Relaxed surfaces of ZrSnPt (F-43m)

Miller indices refer to the conventional cell with roughly a = 6.3 Å. A slab's termination, or an adsorbate's site, needn't be the most stable one. Unless it was free, the lattice is the bulk crystal's, which may come from another functional.

A (100) slab (6 Pt, 6 Sn and 6 Zr atoms), relaxed in r2SCAN+rVV10:
18
Lattice="6.3573 0 0 0 6.3573 0 0 0 24.536" pbc="T T F"
Pt 1.589 4.768 7.859
Sn 3.298 0.119 8.97
Sn 6.238 3.06 8.97
Zr 6.334 0.024 9.144
Zr 3.202 3.155 9.144
Pt 1.589 1.589 10.717
Pt 4.768 4.768 10.717
Zr 3.178 0 12.268
Sn 6.354 0 12.268
Zr 0.001 3.179 12.268
Sn 3.182 3.179 12.268
Pt 4.768 1.589 13.819
Pt 1.589 4.768 13.819
Zr 3.202 3.203 15.392
Zr 6.334 6.333 15.392
Sn 6.238 3.298 15.565
Sn 3.298 6.238 15.565
Pt 1.589 1.589 16.677

A (100) slab with CO added as an adsorbate (1 C, 1 O, 6 Pt, 6 Sn and 6 Zr atoms), relaxed in r2SCAN+rVV10 with the first 11 atoms held:
20
Lattice="6.3573 0 0 0 6.3573 0 0 0 24.536" pbc="T T F"
Pt 1.589 4.768 6.609
Sn 3.298 0.119 7.72
Sn 6.238 3.06 7.72
Zr 6.334 0.024 7.894
Zr 3.202 3.155 7.894
Pt 1.589 1.589 9.467
Pt 4.768 4.768 9.467
Zr 3.178 0 11.018
Sn 6.354 0 11.018
Zr 0.001 3.179 11.018
Sn 3.182 3.179 11.018
Pt 4.783 1.579 12.598
Pt 1.58 4.783 12.599
Sn 3.156 0.01 14.155
Sn 0.01 3.155 14.155
Zr 3.336 3.336 14.294
Zr 6.303 6.302 14.276
C 4.724 4.724 15.21
Pt 1.664 1.664 15.514
O 5.477 5.474 15.998

A (100) slab with CO added as an adsorbate (1 C, 1 O, 6 Pt, 6 Sn and 6 Zr atoms), relaxed in r2SCAN+rVV10 with the first 11 atoms held:
20
Lattice="6.3573 0 0 0 6.3573 0 0 0 24.536" pbc="T T F"
Pt 1.589 4.768 6.609
Sn 3.298 0.119 7.72
Sn 6.238 3.06 7.72
Zr 6.334 0.024 7.894
Zr 3.202 3.155 7.894
Pt 1.589 1.589 9.467
Pt 4.768 4.768 9.467
Zr 3.178 0 11.018
Sn 6.354 0 11.018
Zr 0.001 3.179 11.018
Sn 3.182 3.179 11.018
Pt 4.756 1.594 12.577
Pt 1.594 4.756 12.578
Zr 3.19 3.191 14.145
Zr 6.242 6.242 14.159
Sn 6.294 3.253 14.297
Sn 3.248 6.3 14.299
Pt 1.44 1.446 15.545
C 0.584 0.597 17.041
O 0.244 0.261 18.085
